Relaxed crystal structures

Ca2LaVO6 (Cmc21), relaxed in r2SCAN:
{"group": "Cmc2_1", "cell": {"a": 8.956, "b": 11.664, "c": 5.627}, "sites": [["La", "4a", 0, 0.1019, 0.25], ["Ca", "8b", 0.1975, 0.4017, 0.2702], ["V", "4a", 0, 0.6864, 0.3051], ["O", "8b", 0.1607, -0.0062, 0.0127], ["O", "4a", 0, 0.5473, 0.3991], ["O", "4a", 0, 0.7002, -0.0028], ["O", "8b", 0.1509, 0.7489, 0.4395]]}

Cs2NbVO6 (Pmc21), no spin, relaxed in r2SCAN:
{"group": "Pmc2_1", "cell": {"a": 5.995, "b": 5.529, "c": 12.192}, "sites": [["Cs", "2a", 0, 0.9272, 0.398], ["Cs", "2b", 0.5, 0.9348, 0.0934], ["V", "2a", 0, 0.4664, 0.1631], ["Nb", "2b", 0.5, 0.4577, 0.3264], ["O", "2a", 0, 0.1714, 0.1462], ["O", "2a", 0, 0.6018, 0.0439], ["O", "2b", 0.5, 0.137, 0.3429], ["O", "2b", 0.5, 0.5907, 0.4583], ["O", "4c", 0.2396, 0.5575, 0.2431]]}

Rb2NbVO6 (Pmc21), relaxed in r2SCAN:
{"group": "Pmc2_1", "cell": {"a": 5.886, "b": 5.44, "c": 11.206}, "sites": [["Rb", "2a", 0, 0.94, 0.398], ["Rb", "2b", 0.5, 0.9452, 0.1039], ["V", "2a", 0, 0.4783, 0.1612], ["Nb", "2b", 0.5, 0.4692, 0.3396], ["O", "2a", 0, 0.1765, 0.1497], ["O", "2a", 0, 0.6057, 0.0288], ["O", "2b", 0.5, 0.1412, 0.3516], ["O", "2b", 0.5, 0.596, 0.4849], ["O", "4c", 0.2399, 0.5808, 0.2482]]}

Cs2NbVO6 (P21), relaxed in r2SCAN:
{"group": "P2_1", "cell": {"a": 7.896, "b": 6.156, "c": 8.087, "beta": 99.21}, "sites": [["Cs", "2a", 0.493, 0.75, 0.1525], ["Cs", "2a", 0.1772, 0.7462, 0.561], ["Nb", "2a", 0.0148, 0.0306, -0.016], ["V", "2a", 0.275, 0.2502, 0.2994], ["O", "2a", 0.1361, 0.2512, -0.088], ["O", "2a", -0.1306, 0.2575, 0.0653], ["O", "2a", 0.1536, 0.0217, 0.2194], ["O", "2a", 0.156, 0.4863, 0.2243], ["O", "2a", 0.4667, 0.2499, 0.2384], ["O", "2a", 0.2927, 0.2471, 0.506]]}

Cs2TaVO6 (P21), relaxed in r2SCAN:
{"group": "P2_1", "cell": {"a": 7.854, "b": 6.084, "c": 8.149, "beta": 99.05}, "sites": [["Cs", "2a", 0.5005, 0.7517, 0.1528], ["Cs", "2a", 0.1773, 0.75, 0.5616], ["Ta", "2a", 0.0061, 0.0133, -0.0063], ["V", "2a", 0.2734, 0.2519, 0.2992], ["O", "2a", 0.1306, 0.2552, -0.0785], ["O", "2a", -0.1373, 0.2556, 0.0665], ["O", "2a", 0.1516, 0.0188, 0.2216], ["O", "2a", 0.153, 0.4886, 0.2233], ["O", "2a", 0.4661, 0.2514, 0.2386], ["O", "2a", 0.2912, 0.2508, 0.5042]]}

CsVB2O6 (Pmn21), relaxed in r2SCAN:
{"group": "Pmn2_1", "cell": {"a": 7.349, "b": 4.238, "c": 9.298}, "sites": [["Cs", "2a", 0, 0.4912, 0.614], ["V", "2a", 0, 0.1157, -0.0061], ["B", "4b", 0.1656, -0.0044, 0.2837], ["O", "2a", 0, 0.4909, -0.0054], ["O", "2a", 0, -0.017, 0.3567], ["O", "4b", 0.1744, 0.0315, 0.1393], ["O", "4b", 0.3211, -0.0295, 0.3606]]}

RbVB2O6 (Pmn21), relaxed in r2SCAN:
{"group": "Pmn2_1", "cell": {"a": 7.288, "b": 4.065, "c": 8.996}, "sites": [["Rb", "2a", 0, 0.4698, 0.612], ["V", "2a", 0, 0.1936, 0.0038], ["B", "4b", 0.1672, -0.0168, 0.2926], ["O", "2a", 0, 0.5859, 0.0069], ["O", "2a", 0, -0.0475, 0.3671], ["O", "4b", 0.1777, 0.1041, 0.1529], ["O", "4b", 0.3199, -0.1205, 0.3638]]}
